Relaxed point defects in Tl2AlGaTe4 (I-42m)

Each is one defect in a periodic cell, named by the atoms that it adds and removes. Nearby atoms may have rearranged, and its site needn't be the most stable one. Unless it was free, the lattice is the bulk crystal's, which may come from another functional.

Ga in place of one Tl atom (Al6Ga7Te24Tl11, charge +2), loosely relaxed in r2SCAN+rVV10:
48
Lattice="4.2482 4.2482 10.239 -4.2482 -4.2482 10.239 8.4964 -8.4964 0" pbc="T T T"
Te 2.781 -2.724 1.69
Te 5.429 -5.697 1.759
Ga 8.399 -8.543 3.453
Al 4.161 -3.976 3.538
Te 7.019 -7.057 5.111
Te 2.903 -5.629 5.121
Te 5.705 -2.685 5.148
Te 1.502 -1.35 5.087
Tl 8.396 -4.355 6.717
Al 8.497 -8.481 6.815
Tl 0.138 -4.15 6.76
Tl 4.229 0.058 6.845
Ga 4.314 -4.194 6.851
Tl 4.355 -8.438 7.094
Te 9.894 -7.027 8.527
Te 5.692 -5.685 8.548
Te 2.81 -2.786 8.536
Te -1.405 -1.435 8.523
Te 7.079 -1.445 8.498
Te 1.481 -7.107 8.552
Ga 8.48 -8.492 10.227
Tl 0.143 -4.245 10.191
Al 4.253 -4.249 10.234
Tl 4.223 -0.136 10.201
Al 4.269 3.916 10.177
Tl 8.358 -4.383 10.259
Ga 3.407 -10.239 10.787
Te 5.538 -11.292 11.848
Te 7.014 -7.088 11.941
Te 2.84 -5.672 11.944
Te 5.676 -2.788 11.919
Te 1.464 -1.394 11.946
Te 2.803 2.735 11.96
Al 8.536 -8.424 13.641
Tl 4.308 -8.185 13.572
Ga 4.252 -4.2 13.642
Tl 0.183 -4.099 13.645
Tl 4.3 -0.011 13.637
Tl 8.39 -4.338 13.764
Te 9.982 -6.98 15.338
Te 5.699 -5.647 15.352
Te 2.831 -2.76 15.355
Te -1.354 -1.353 15.398
Ga 0.271 -0.058 16.987
Al 4.253 -4.221 17.059
Te 1.595 -1.507 18.734
Te 7.039 -7.155 18.791
Ga 4.135 -4.168 20.4

Ga in place of one Tl atom (Al6Ga7Te24Tl11, charge +1, atomic moments summing to 0.6 μB), loosely relaxed in r2SCAN+rVV10:
48
Lattice="4.2482 4.2482 10.239 -4.2482 -4.2482 10.239 8.4964 -8.4964 0" pbc="T T T"
Te 5.653 -5.732 1.703
Te 2.798 -2.821 1.709
Ga 8.429 -8.48 3.426
Al 4.256 -4.185 3.436
Te 7.006 -7.066 5.134
Te 2.894 -5.685 5.121
Te 5.676 -2.753 5.106
Te 1.468 -1.369 5.093
Tl 8.411 -4.324 6.706
Al 8.477 -8.5 6.819
Tl 0.068 -4.226 6.77
Ga 4.285 -4.214 6.827
Tl 4.237 0.043 6.842
Tl 4.321 -8.406 7.147
Te 9.876 -7.048 8.526
Te 5.697 -5.666 8.548
Te 2.784 -2.814 8.525
Te 7.084 -1.478 8.516
Te 1.447 -7.118 8.564
Te -1.417 -1.452 8.552
Tl 0.045 -4.258 10.222
Al 4.235 -4.249 10.234
Tl 4.224 -0.077 10.204
Ga -0.004 -0.008 10.247
Ga 8.443 -0.024 10.225
Al 4.223 4.093 10.231
Tl 8.383 -4.328 10.303
Ga 3.773 -9.469 10.413
Te 5.558 -11.265 11.873
Te 2.842 -5.699 11.938
Te 5.648 -2.798 11.933
Te 7.043 -7.09 11.96
Te 1.473 -1.421 11.952
Te 2.813 2.756 11.975
Tl 4.341 -8.274 13.541
Tl 0.099 -4.206 13.634
Ga 4.237 -4.232 13.653
Al 0.042 0.026 13.661
Tl 4.286 0.006 13.653
Tl 8.453 -4.315 13.794
Te 9.936 -7.013 15.37
Te 5.707 -5.662 15.355
Te 2.808 -2.802 15.378
Te -1.372 -1.416 15.377
Ga 0.098 -0.008 17.047
Al 4.249 -4.259 17.067
Te 6.997 -7.157 18.801
Te 1.495 -1.453 18.773

Al in place of one Te atom (Al7Ga6Te23Tl12, charge +1), relaxed in r2SCAN+rVV10:
48
Lattice="4.2482 4.2482 10.239 -4.2482 -4.2482 10.239 8.4964 -8.4964 0" pbc="T T T"
Te 5.82 -5.761 1.72
Te 2.958 -2.885 1.727
Al 4.361 -4.293 3.477
Ga 8.611 -8.148 3.703
Te 2.895 -5.726 5.123
Te 5.7 -2.825 5.171
Te 1.454 -1.358 5.177
Te 6.871 -7.111 5.407
Tl 8.405 -4.43 6.794
Tl -0.037 -4.269 6.791
Tl 4.199 -8.659 6.853
Ga 4.253 -4.285 6.864
Al -0.078 -0.08 6.943
Tl 4.179 -0.048 6.855
Te 1.435 -7.08 8.487
Te 9.896 -7.086 8.541
Te 2.793 -2.828 8.544
Te 5.693 -5.674 8.629
Te 7.133 -1.492 8.551
Te -1.423 -1.565 8.672
Ga 0.084 -8.537 10.19
Tl 4.353 -8.346 10.156
Tl 0.12 -4.267 10.246
Tl 4.329 0.075 10.228
Tl 8.55 -4.359 10.264
Al 4.28 -4.178 10.279
Ga 0.052 -0.061 10.26
Al 4.221 -11.113 11.858
Te 7.087 -7.095 11.943
Te 5.706 -2.73 11.947
Te 1.572 -1.435 11.943
Te 2.892 -5.685 11.961
Te 3.017 2.987 11.954
Tl 0.172 -4.258 13.643
Tl 8.591 -4.291 13.632
Ga 4.301 -4.172 13.638
Al 0.064 -0.044 13.608
Tl 4.412 -8.326 13.726
Tl 4.378 0.109 13.671
Te -1.398 -1.549 15.207
Te 5.717 -5.667 15.3
Te 1.426 1.426 15.311
Te 2.804 -2.825 15.371
Ga -0.038 -0.06 16.92
Al 4.241 -4.3 17.046
Te 6.858 -7.137 18.486
Te 1.46 -1.401 18.692
Al 8.346 -8.486 20.147

Al in place of one Te atom (Al7Ga6Te23Tl12, charge +3), loosely relaxed in r2SCAN+rVV10:
48
Lattice="4.2482 4.2482 10.239 -4.2482 -4.2482 10.239 8.4964 -8.4964 0" pbc="T T T"
Te 5.752 -5.674 1.681
Te 2.8 -2.797 1.69
Al 4.28 -4.233 3.354
Al 9.636 -7.26 3.532
Ga -0.908 -0.942 4.07
Te 7.146 -7.046 5.137
Te 2.89 -5.662 5.108
Te 5.686 -2.775 5.065
Te 1.499 -1.292 5.11
Tl 4.249 -8.34 6.809
Tl 0.155 -4.211 6.771
Ga 4.3 -4.199 6.8
Tl 8.596 -4.033 6.753
Tl 4.459 0.099 6.835
Al 0.095 0.082 6.939
Te 1.433 -7.008 8.506
Te 5.744 -5.638 8.511
Te 2.804 -2.79 8.489
Te 7.142 -1.41 8.489
Te 10.009 -6.895 8.565
Te -1.343 -1.383 8.56
Al 3.641 3.609 9.771
Ga 0.035 -8.462 10.234
Tl 4.279 -8.403 10.158
Ga 8.564 -8.42 10.238
Tl 0.069 -4.185 10.211
Al 4.245 -4.238 10.184
Tl 8.369 -4.171 10.194
Tl 4.294 -0.159 10.182
Te 7.048 -7.003 11.888
Te 2.839 -5.682 11.913
Te 5.638 -2.782 11.904
Te 1.511 -1.411 11.898
Te 2.671 2.618 11.931
Al 8.554 -8.421 13.493
Tl 4.173 -8.322 13.54
Tl 8.326 -4.137 13.549
Tl 0.171 -4.275 13.582
Ga 4.244 -4.232 13.63
Tl 4.343 -0.179 13.623
Te 9.9 -6.971 15.292
Te 5.742 -5.638 15.313
Te 2.817 -2.775 15.337
Te -1.291 -1.331 15.276
Al 4.298 -4.203 17.026
Ga 0.112 0.065 17.133
Te 7.1 -7.013 18.778
Te 1.528 -1.419 18.792

Al in place of one Te atom (Al7Ga6Te23Tl12, charge +5), loosely relaxed in r2SCAN+rVV10:
48
Lattice="4.2482 4.2482 10.239 -4.2482 -4.2482 10.239 8.4964 -8.4964 0" pbc="T T T"
Te 5.46 -5.751 1.677
Te 2.77 -2.862 1.688
Te 0.081 -0.102 1.784
Al 7.658 -6.351 2.854
Al 4.21 -4.221 3.463
Ga -0.69 -1.008 4.184
Te 5.755 -2.87 5.094
Te 2.863 -5.711 5.167
Te 7.1 -7.154 5.315
Te 1.62 -1.51 5.262
Tl 4.289 -8.434 6.789
Ga 4.328 -4.252 6.847
Tl 8.608 -4.254 6.818
Tl 0.149 -4.157 6.791
Tl 4.476 0.049 6.824
Al 0.392 0.047 6.955
Te 1.462 -7.072 8.431
Te 7.12 -1.505 8.466
Te -1.255 -1.332 8.47
Te 5.753 -5.73 8.556
Te 2.823 -2.884 8.569
Te 10.057 -6.86 8.807
Al 3.552 3.525 9.548
Tl 4.263 -8.438 10.132
Al 4.231 -4.362 10.232
Tl 8.255 -4.261 10.234
Tl 0.003 -4.23 10.201
Tl 4.281 -0.289 10.179
Ga 0.072 -0.047 10.306
Te 7.072 -7.054 11.915
Te 5.648 -2.841 11.9
Te 1.54 -1.527 11.897
Te 2.838 -5.844 11.95
Al 0.109 -0.037 13.494
Tl 4.602 -8.097 13.617
Tl 0.066 -4.331 13.606
Ga 4.213 -4.284 13.588
Tl 8.291 -4.211 13.595
Tl 4.333 -0.292 13.662
Te 9.967 -6.918 15.094
Te 5.747 -5.722 15.244
Te -1.278 -1.413 15.241
Te 2.806 -2.854 15.296
Al 4.258 -4.286 16.993
Ga 0.119 0.025 16.954
Te 7.054 -7.058 18.574
Te 1.505 -1.475 18.62
Ga 4.134 -4.09 20.296

Al in place of one Te atom (Al7Ga6Te23Tl12, charge -1, atomic moments summing to 0.7 μB), relaxed in r2SCAN+rVV10:
48
Lattice="4.2482 4.2482 10.239 -4.2482 -4.2482 10.239 8.4964 -8.4964 0" pbc="T T T"
Te 5.689 -5.695 1.722
Te 2.795 -2.828 1.731
Ga 8.713 -8.213 3.442
Al 4.246 -4.265 3.43
Te 2.841 -5.707 5.136
Te 5.629 -2.807 5.137
Te 6.985 -7.072 5.226
Te 1.45 -1.434 5.192
Al 8.47 -8.515 6.845
Tl -0.011 -4.314 6.844
Tl 8.41 -4.239 6.756
Tl 4.207 -8.463 6.889
Ga 4.231 -4.259 6.862
Tl 4.201 -0.114 6.854
Te 1.377 -7.05 8.545
Te 9.882 -7.05 8.538
Te 5.68 -5.671 8.584
Te 2.77 -2.848 8.579
Te -1.416 -1.474 8.573
Te 7.081 -1.462 8.553
Al 4.352 -12.579 10.203
Tl 4.203 0.142 10.24
Tl 4.285 -8.66 10.255
Al 4.233 -4.255 10.286
Tl 8.559 -4.311 10.253
Tl -0.15 -4.181 10.307
Ga 0.01 -0.012 10.254
Ga 8.484 -0.013 10.255
Al 5.709 -11.141 11.913
Te 7.053 -7.07 11.957
Te 2.847 -5.73 11.979
Te 5.644 -2.785 11.959
Te 1.498 -1.416 11.954
Te 2.983 2.957 11.973
Tl 4.334 -8.675 13.632
Tl 8.587 -4.285 13.635
Tl -0.091 -4.22 13.636
Al 0.007 -0.02 13.637
Ga 4.253 -4.249 13.661
Tl 4.245 0.123 13.693
Te 9.893 -7.056 15.336
Te -1.405 -1.482 15.325
Te 5.7 -5.667 15.371
Te 2.782 -2.841 15.37
Ga 8.478 -8.504 17.041
Al 4.234 -4.265 17.076
Te 6.987 -7.082 18.703
Te 1.441 -1.429 18.738

Al in place of one Te atom (Al7Ga6Te23Tl12, charge -3), relaxed in r2SCAN+rVV10:
48
Lattice="4.2482 4.2482 10.239 -4.2482 -4.2482 10.239 8.4964 -8.4964 0" pbc="T T T"
Te 5.641 -5.657 1.731
Te 2.745 -2.811 1.734
Ga 8.689 -8.219 3.208
Al 4.201 -4.235 3.437
Te 5.601 -2.754 5.107
Te 1.426 -1.453 5.14
Te 6.939 -7.107 5.177
Te 2.84 -5.691 5.165
Tl 8.41 -4.119 6.547
Al 8.456 -8.517 6.77
Tl 4.199 -0.138 6.769
Tl -0.007 -4.328 6.853
Ga 4.263 -4.221 6.856
Tl 4.21 -8.361 7.101
Te 9.856 -7.054 8.485
Te 7.091 -1.449 8.525
Te 1.369 -7.018 8.575
Te 5.703 -5.646 8.563
Te 2.784 -2.847 8.585
Te -1.37 -1.481 8.552
Tl 8.577 -4.309 10.188
Ga 0.026 -0.004 10.25
Tl 4.174 0.17 10.177
Tl 4.408 -8.9 10.32
Al 4.24 -4.275 10.289
Tl -0.167 -4.183 10.339
Ga 8.448 0.012 10.259
Al 4.414 -12.552 10.432
Te 2.837 2.824 11.939
Al 5.919 -11.055 11.951
Te 7.086 -7.057 11.961
Te 2.908 -5.762 11.984
Te 5.642 -2.789 11.96
Te 1.513 -1.405 11.962
Tl 4.425 -8.915 13.589
Tl -0.259 -4.12 13.558
Al -0.008 -0.039 13.644
Ga 4.253 -4.263 13.666
Tl 8.581 -4.302 13.699
Tl 4.168 0.165 13.677
Te 9.854 -7.072 15.378
Te 5.726 -5.628 15.407
Te 2.795 -2.829 15.376
Te -1.378 -1.48 15.373
Al 4.254 -4.22 17.083
Ga -0.02 -0.032 17.134
Te 6.978 -7.125 18.788
Te 1.452 -1.439 18.818

Al in place of one Te atom (Al7Ga6Te23Tl12, charge +2, atomic moments summing to 0.5 μB), relaxed in r2SCAN+rVV10:
48
Lattice="4.2482 4.2482 10.239 -4.2482 -4.2482 10.239 8.4964 -8.4964 0" pbc="T T T"
Te 5.708 -5.753 1.707
Te 2.91 -2.86 1.723
Al 4.312 -4.251 3.488
Ga 8.477 -8.391 3.616
Te 2.889 -5.72 5.135
Te 1.469 -1.373 5.147
Te 5.718 -2.825 5.159
Te 6.926 -7.084 5.316
Tl 8.496 -4.407 6.798
Tl -0.002 -4.233 6.789
Tl 4.231 -0.011 6.845
Tl 4.266 -8.647 6.853
Ga 4.264 -4.268 6.852
Al -0.022 -0.039 6.915
Te 1.447 -7.074 8.483
Te 2.814 -2.822 8.544
Te 7.125 -1.481 8.532
Te 1.434 1.435 8.543
Te 5.727 -5.682 8.591
Te -1.394 -1.513 8.638
Al 12.56 -4.376 9.96
Tl 4.418 -8.272 10.175
Tl 0.141 -4.261 10.238
Tl 4.329 -0.034 10.216
Tl 8.475 -4.306 10.253
Al 4.291 -4.203 10.262
Ga 0.073 -0.034 10.26
Al 4.012 -11.006 11.882
Te 5.712 -2.76 11.944
Te 7.108 -7.076 11.953
Te 2.907 -5.712 11.952
Te 1.558 -1.436 11.951
Te 2.933 2.879 11.975
Tl 0.167 -4.26 13.643
Tl 8.493 -4.282 13.647
Ga 4.304 -4.202 13.641
Al 0.075 -0.031 13.634
Tl 4.436 -8.301 13.717
Tl 4.362 -0.008 13.671
Te 5.737 -5.685 15.319
Te -1.385 -1.515 15.259
Te 1.444 1.443 15.337
Te 2.816 -2.826 15.359
Al 4.254 -4.289 17.042
Ga 0.003 -0.035 16.964
Te 6.928 -7.102 18.6
Te 1.484 -1.413 18.726
Ga 4.28 -4.232 20.403

Al in place of one Te atom (Al7Ga6Te23Tl12, charge +4, atomic moments summing to 0.4 μB), relaxed in r2SCAN+rVV10:
48
Lattice="4.2482 4.2482 10.239 -4.2482 -4.2482 10.239 8.4964 -8.4964 0" pbc="T T T"
Te 5.502 -5.647 1.696
Te 2.776 -2.75 1.695
Al 7.755 -6.827 2.483
Al 4.208 -4.136 3.46
Ga -0.697 -1.178 4.274
Te 5.747 -2.799 5.101
Te 7.142 -7.191 5.153
Te 2.897 -5.656 5.162
Te 1.679 -1.487 5.169
Ga 4.352 -4.21 6.844
Tl 8.664 -4.179 6.803
Tl 0.23 -4.149 6.781
Tl 4.53 0.087 6.803
Tl 4.359 -8.415 6.89
Al 0.374 0.041 6.867
Te 1.488 -7.016 8.492
Te 5.772 -5.69 8.533
Te 7.157 -1.421 8.464
Te -1.224 -1.31 8.465
Te 2.863 -2.814 8.554
Te 10.062 -6.892 8.651
Al 3.629 3.363 9.493
Ga -0.088 -8.306 10.115
Tl 4.269 -8.472 10.249
Al 4.266 -4.308 10.22
Tl 0.112 -4.184 10.203
Tl 8.297 -4.183 10.213
Tl 4.336 -0.215 10.185
Ga 0.093 0.049 10.274
Te 7.097 -7.014 11.91
Te 2.863 -5.761 11.933
Te 5.656 -2.806 11.912
Te 1.569 -1.407 11.898
Te 11.37 -5.129 11.994
Al 0.088 0.017 13.519
Tl 0.148 -4.252 13.588
Ga 4.266 -4.28 13.623
Tl 4.354 -0.253 13.639
Tl 4.453 -8.226 13.691
Tl 8.267 -4.173 13.659
Te 9.919 -6.945 15.244
Te 5.775 -5.671 15.327
Te 2.855 -2.803 15.306
Te -1.27 -1.401 15.262
Al 4.328 -4.209 17.014
Ga 0.158 -0.023 17.001
Te 7.136 -7.122 18.7
Te 1.625 -1.478 18.668

Al in place of one Te atom (Al7Ga6Te23Tl12, charge -2, atomic moments summing to 0.4 μB), relaxed in r2SCAN+rVV10:
48
Lattice="4.2482 4.2482 10.239 -4.2482 -4.2482 10.239 8.4964 -8.4964 0" pbc="T T T"
Te 5.65 -5.684 1.729
Te 2.781 -2.809 1.736
Ga 8.652 -8.187 3.291
Al 4.222 -4.245 3.438
Te 5.628 -2.788 5.123
Te 1.432 -1.417 5.142
Te 6.943 -7.077 5.202
Te 2.837 -5.694 5.151
Tl 8.397 -4.192 6.69
Al 8.463 -8.505 6.796
Tl -0.021 -4.318 6.834
Tl 4.188 -0.121 6.799
Ga 4.259 -4.247 6.857
Tl 4.205 -8.417 6.971
Te 9.866 -7.04 8.504
Te 7.073 -1.442 8.544
Te 1.381 -7.047 8.553
Te 5.692 -5.681 8.572
Te 2.79 -2.854 8.58
Te -1.369 -1.48 8.563
Tl 8.54 -4.315 10.234
Tl 4.196 0.186 10.193
Tl 4.352 -8.917 10.282
Al 4.243 -4.285 10.285
Tl -0.034 -4.172 10.318
Ga 0.032 -0.005 10.252
Ga 8.465 0.006 10.255
Al 4.31 -12.489 10.354
Al -2.558 -2.663 11.938
Te 2.874 2.876 11.95
Te 7.057 -7.087 11.959
Te 2.896 -5.781 11.977
Te 5.63 -2.798 11.964
Te 1.531 -1.39 11.964
Tl 4.382 -8.847 13.592
Tl -0.177 -4.105 13.583
Al 0.009 -0.023 13.648
Ga 4.237 -4.268 13.664
Tl 8.554 -4.298 13.67
Tl 4.209 0.152 13.672
Te 9.869 -7.051 15.371
Te 5.697 -5.667 15.381
Te 2.79 -2.831 15.383
Te -1.385 -1.465 15.363
Ga 8.484 -8.507 17.113
Al 4.241 -4.25 17.077
Te 6.933 -7.079 18.72
Te 1.442 -1.371 18.844

Al in place of one Tl atom (Al7Ga6Te24Tl11, charge +2), relaxed in r2SCAN+rVV10:
48
Lattice="4.2482 4.2482 10.239 -4.2482 -4.2482 10.239 8.4964 -8.4964 0" pbc="T T T"
Te 5.934 -5.489 1.579
Te 2.836 -2.796 1.606
Ga 8.455 -8.392 3.343
Al 4.332 -4.146 3.318
Te 2.927 -5.661 4.955
Te 1.486 -1.342 4.976
Te 7.018 -7.035 5.089
Te 5.697 -2.743 5.074
Tl 0.004 -4.239 6.606
Ga 4.298 -4.273 6.733
Al 0.015 -0.016 6.738
Tl 4.26 -0.029 6.777
Tl 4.249 -8.523 7.134
Tl 8.467 -4.237 7.374
Te 1.431 -6.981 8.355
Te 5.743 -5.735 8.428
Te -1.424 -1.525 8.358
Te 9.842 -7.073 8.515
Te 2.82 -2.878 8.451
Te 7.148 -1.422 8.525
Ga 0.09 -8.373 10.116
Tl 0.001 -4.255 10.06
Al 4.307 -4.311 10.109
Ga -0.08 -0.129 10.115
Tl 4.248 0.038 10.111
Tl 8.408 -4.39 10.655
Te 5.473 -11.032 11.788
Te 6.802 -7.294 11.828
Te 3.023 -5.966 11.806
Te 1.436 -1.445 11.841
Al 4.219 -8.516 11.934
Te 5.62 -2.845 11.854
Te 2.883 2.842 11.881
Tl 0.023 -4.247 13.495
Tl 4.258 0.008 13.54
Ga 4.311 -4.342 13.579
Al -0.06 -0.11 13.563
Tl 8.547 -4.195 13.903
Tl 4.319 -8.477 14.618
Te 9.824 -7.07 15.188
Te 2.781 -2.902 15.211
Te 5.754 -5.691 15.323
Te -1.42 -1.516 15.328
Ga 8.457 -8.453 16.98
Al 4.234 -4.241 16.978
Te 6.979 -7.031 18.669
Te 1.434 -1.356 18.699
Al 8.417 -8.44 20.351

Tl in place of one Te atom (Al6Ga6Te23Tl13, charge +1), relaxed in r2SCAN+rVV10:
48
Lattice="4.2482 4.2482 10.239 -4.2482 -4.2482 10.239 8.4964 -8.4964 0" pbc="T T T"
Ga 4.264 -4.258 0.059
Te 5.773 -5.672 1.736
Te 2.829 -2.823 1.763
Ga 0.559 0.333 3.342
Al 4.304 -4.254 3.45
Te 7.114 -7.062 5.16
Te 2.908 -5.707 5.169
Te 5.69 -2.794 5.159
Te 1.601 -1.506 5.226
Al 0.048 -0.058 6.71
Tl 4.385 -8.427 6.833
Tl 8.386 -4.313 6.83
Tl 0.109 -4.241 6.803
Ga 4.272 -4.232 6.873
Tl 4.296 -0.041 6.917
Te 1.394 -7.061 8.556
Te 9.885 -7.043 8.589
Te 5.707 -5.656 8.629
Te 2.807 -2.828 8.604
Te -1.294 -1.401 8.571
Te 7.097 -1.448 8.593
Al 11.709 -5.247 9.542
Tl 4.137 -8.188 10.213
Tl 0.148 -4.277 10.288
Al 4.263 -4.211 10.318
Tl 4.284 -0.117 10.325
Tl 8.327 -4.195 10.371
Ga 0.039 -0.003 10.356
Tl 5.071 -11.395 10.773
Te 7.058 -7.073 12.004
Te 2.841 -5.667 12.016
Te 5.661 -2.753 12.008
Te 1.505 -1.424 12.014
Te 2.915 2.898 12.05
Tl 4.313 -8.437 13.72
Tl -0.018 -4.241 13.718
Ga 4.271 -4.196 13.726
Tl 8.67 -4.233 13.663
Al 0.046 0.021 13.695
Tl 4.285 0.169 13.707
Te -1.391 -1.469 15.323
Te 9.936 -7.012 15.397
Te 5.725 -5.658 15.374
Te 2.787 -2.809 15.431
Ga 8.505 -8.472 17.009
Al 4.243 -4.282 17.09
Te 6.858 -7.169 18.658
Te 1.379 -1.396 18.818

Tl in place of one Te atom (Al6Ga6Te23Tl13, charge +3), loosely relaxed in r2SCAN+rVV10:
48
Lattice="4.2482 4.2482 10.239 -4.2482 -4.2482 10.239 8.4964 -8.4964 0" pbc="T T T"
Te 5.783 -5.66 1.726
Te 2.828 -2.79 1.723
Al 4.297 -4.227 3.412
Ga -0.274 -0.33 3.644
Te 7.098 -7.03 5.107
Te 2.904 -5.677 5.147
Te 5.678 -2.762 5.127
Te 1.537 -1.408 5.121
Tl 0.109 -4.212 6.795
Ga 4.284 -4.213 6.84
Tl 8.474 -4.12 6.811
Al 0.075 0.033 6.774
Tl 4.281 -8.469 6.862
Tl 4.379 0.075 6.866
Te 2.816 -2.774 8.541
Te 1.425 -7.021 8.552
Te 9.86 -6.978 8.619
Te 5.745 -5.64 8.564
Te -1.283 -1.36 8.577
Te 7.126 -1.419 8.553
Al 3.276 3.223 9.486
Tl 4.221 -8.134 10.238
Al 4.282 -4.19 10.242
Ga 0.043 -8.483 10.28
Tl 0.242 -4.269 10.264
Tl 8.33 -4.111 10.34
Tl 4.365 -0.182 10.252
Ga 0.035 0.019 10.393
Tl 5.225 -11.462 10.772
Te 7.07 -7.023 12.02
Te 2.874 -5.645 11.969
Te 5.674 -2.754 11.97
Te 1.525 -1.396 12.02
Te 2.762 2.677 11.993
Tl 4.286 -8.356 13.693
Tl 0.109 -4.191 13.67
Ga 4.286 -4.197 13.701
Tl 8.454 -4.198 13.674
Tl 4.332 -0.067 13.693
Al 0.051 0.044 13.709
Te -1.39 -1.438 15.344
Te 9.945 -6.98 15.408
Te 5.742 -5.64 15.381
Te 2.815 -2.778 15.399
Ga 0.041 0.04 17.011
Al 4.276 -4.22 17.082
Te 7.016 -7.116 18.796
Te 1.437 -1.39 18.826

Tl in place of one Te atom (Al6Ga6Te23Tl13, charge -1), relaxed in r2SCAN+rVV10:
48
Lattice="4.2482 4.2482 10.239 -4.2482 -4.2482 10.239 8.4964 -8.4964 0" pbc="T T T"
Te 5.792 -5.665 1.713
Te 2.801 -2.903 1.716
Al 4.29 -4.288 3.423
Ga 0.279 0.128 3.38
Te 2.879 -5.713 5.133
Te 5.654 -2.79 5.114
Te 7.005 -7.091 5.207
Te 1.471 -1.555 5.214
Tl 4.321 -8.496 6.823
Tl 0.008 -4.292 6.794
Tl 8.503 -4.312 6.791
Ga 4.223 -4.216 6.842
Al -0.027 -0.063 6.795
Tl 4.199 -0.142 6.832
Te 9.883 -7.095 8.5
Te 1.371 -7.014 8.522
Te -1.46 -1.467 8.544
Te 7.147 -1.49 8.53
Te 5.71 -5.577 8.57
Te 2.725 -2.843 8.56
Tl 4.205 -8.167 10.123
Ga 0.041 -8.531 10.232
Ga 8.468 -8.506 10.223
Al -3.988 -4.375 10.231
Tl -0.408 -4.303 10.235
Tl 8.689 -4.28 10.246
Tl 4.138 0.037 10.221
Al 4.232 -4.183 10.268
Tl 5.407 -10.695 11.779
Te 7.086 -7.002 11.936
Te 5.664 -2.759 11.945
Te 1.372 -1.488 11.932
Te 2.92 2.795 11.938
Te 2.81 -5.642 11.965
Al 8.471 -8.507 13.626
Tl -0.094 -4.323 13.643
Tl 8.657 -4.252 13.599
Tl 4.292 -8.311 13.701
Ga 4.28 -4.206 13.654
Tl 4.2 0.108 13.654
Te 9.879 -7.096 15.343
Te 2.764 -2.853 15.343
Te -1.453 -1.498 15.281
Te 5.749 -5.616 15.362
Ga -0.018 -0.086 17.039
Al 4.242 -4.251 17.055
Te 1.462 -1.646 18.621
Te 7.122 -7.168 18.789

Tl in place of one Te atom (Al6Ga6Te23Tl13, charge -3), relaxed in r2SCAN+rVV10:
48
Lattice="4.2482 4.2482 10.239 -4.2482 -4.2482 10.239 8.4964 -8.4964 0" pbc="T T T"
Te 5.632 -5.653 1.704
Te 2.732 -2.811 1.714
Ga 8.659 -8.24 3.189
Al 4.188 -4.24 3.417
Te 2.837 -5.707 5.142
Te 5.596 -2.75 5.078
Te 1.434 -1.476 5.13
Te 6.908 -7.09 5.185
Tl 8.448 -4.116 6.596
Al 8.457 -8.518 6.732
Tl -0.002 -4.297 6.82
Ga 4.262 -4.234 6.836
Tl 4.198 -0.123 6.789
Tl 4.234 -8.37 7.014
Te 9.872 -7.058 8.447
Te 1.36 -7.024 8.544
Te -1.376 -1.467 8.526
Te 7.087 -1.466 8.493
Te 5.688 -5.661 8.557
Te 2.771 -2.851 8.56
Tl 8.599 -4.313 10.173
Ga 0.031 0.01 10.217
Ga 8.428 0.009 10.231
Tl 4.155 0.139 10.171
Tl 4.287 -8.773 10.259
Tl -0.092 -4.306 10.27
Al 4.235 -4.269 10.26
Al 4.393 -12.573 10.396
Tl 6.104 -10.876 11.916
Te 7.103 -7.034 11.933
Te 5.646 -2.796 11.932
Te 1.515 -1.398 11.936
Te 2.802 2.793 11.907
Te 2.898 -5.76 11.96
Tl 4.301 -8.809 13.626
Tl -0.108 -4.278 13.589
Ga 4.258 -4.256 13.644
Al -0.003 -0.026 13.627
Tl 8.616 -4.306 13.661
Tl 4.154 0.164 13.658
Te 2.794 -2.827 15.349
Te -1.378 -1.484 15.344
Te 9.865 -7.075 15.367
Te 5.724 -5.638 15.368
Al 4.249 -4.237 17.051
Ga -0.021 -0.042 17.124
Te 6.957 -7.108 18.749
Te 1.457 -1.472 18.792

Tl in place of one Te atom (Al6Ga6Te23Tl13, charge +2, atomic moments summing to 0.6 μB), relaxed in r2SCAN+rVV10:
48
Lattice="4.2482 4.2482 10.239 -4.2482 -4.2482 10.239 8.4964 -8.4964 0" pbc="T T T"
Te 5.776 -5.658 1.728
Te 2.828 -2.805 1.739
Al 4.3 -4.232 3.43
Ga 0.153 0.088 3.366
Te 7.099 -7.022 5.116
Te 5.685 -2.769 5.144
Te 1.542 -1.43 5.129
Te 2.896 -5.682 5.151
Al 0.04 -0.006 6.712
Tl 4.324 -8.436 6.839
Tl 0.093 -4.201 6.792
Tl 8.466 -4.201 6.827
Ga 4.278 -4.223 6.85
Tl 4.312 0.009 6.886
Te 1.411 -7.032 8.548
Te 9.871 -7.019 8.588
Te 5.732 -5.643 8.587
Te 2.811 -2.797 8.563
Te -1.298 -1.37 8.559
Te 7.113 -1.433 8.572
Al 3.237 3.204 9.527
Tl 4.195 -8.171 10.228
Ga 0.031 -8.486 10.281
Tl 0.214 -4.269 10.266
Al 4.279 -4.198 10.272
Tl 4.325 -0.16 10.29
Tl 8.337 -4.156 10.352
Ga 0.031 0.014 10.363
Tl 5.197 -11.489 10.81
Te 7.063 -7.044 12.006
Te 2.862 -5.652 11.985
Te 5.672 -2.755 11.988
Te 1.505 -1.403 12.013
Te 2.814 2.764 12.038
Tl 4.281 -8.378 13.713
Tl 0.066 -4.217 13.696
Ga 4.278 -4.192 13.714
Tl 8.565 -4.204 13.667
Al 0.043 0.04 13.705
Tl 4.3 0.045 13.698
Te -1.398 -1.447 15.337
Te 9.939 -6.993 15.408
Te 5.738 -5.64 15.384
Te 2.795 -2.79 15.41
Ga 0.033 0.033 17.019
Al 4.255 -4.242 17.086
Te 6.972 -7.144 18.774
Te 1.407 -1.41 18.828
